Relaxed structures: Ti2CO2

A uniaxial stress strained Ti2CO2 along [100]. Positive strain is tensile. Indices refer to the conventional cell of the ordered crystal (I-4m2). The atoms and the rest of the lattice relaxed, so that the only stress is the imposed one.

Ti2CO2 (I-4m2), relaxed in PBEsol (VASP):
{"group": "I-4m2", "cell": {"a": 3.263, "c": 11.846}, "sites": [["C", "2b", 0, 0, 0.5], ["O", "4e", 0, 0, 0.1729], ["Ti", "4f", 0, 0.5, 0.1024]]}

Ti2CO2 (I-4m2), +1% uniaxial strain along [100], relaxed in PBEsol (VASP):
{"group": "Imm2", "cell": {"a": 3.257, "b": 3.296, "c": 11.731}, "sites": [["C", "2a", 0, 0, 0.5001], ["O", "2a", 0, 0, 0.1741], ["O", "2a", 0, 0, 0.8273], ["Ti", "2b", 0, 0.5, 0.6022], ["Ti", "2b", 0, 0.5, 0.8963]]}

Ti2CO2 (I-4m2), +2% uniaxial strain along [100], relaxed in PBEsol (VASP):
{"group": "Imm2", "cell": {"a": 3.25, "b": 3.329, "c": 11.63}, "sites": [["C", "2a", 0, 0, 0.5003], ["O", "2a", 0, 0, 0.1752], ["O", "2a", 0, 0, 0.8276], ["Ti", "2b", 0, 0.5, 0.6018], ["Ti", "2b", 0, 0.5, 0.8951]]}

Ti2CO2 (I-4m2), +3% uniaxial strain along [100], relaxed in PBEsol (VASP):
{"group": "Imm2", "cell": {"a": 3.243, "b": 3.361, "c": 11.533}, "sites": [["C", "2a", 0, 0, 0.5005], ["O", "2a", 0, 0, 0.1762], ["O", "2a", 0, 0, 0.8282], ["Ti", "2b", 0, 0.5, 0.6013], ["Ti", "2b", 0, 0.5, 0.8939]]}

Ti2CO2 (I-4m2), +3% uniaxial strain along [100], other dimensions held, relaxed in PBEsol (VASP):
{"group": "Imm2", "cell": {"a": 3.263, "b": 3.361, "c": 11.845}, "sites": [["C", "2a", 0, 0, 0.5004], ["O", "2a", 0, 0, 0.1705], ["O", "2a", 0, 0, 0.8328], ["Ti", "2b", 0, 0.5, 0.599], ["Ti", "2b", 0, 0.5, 0.8973]]}
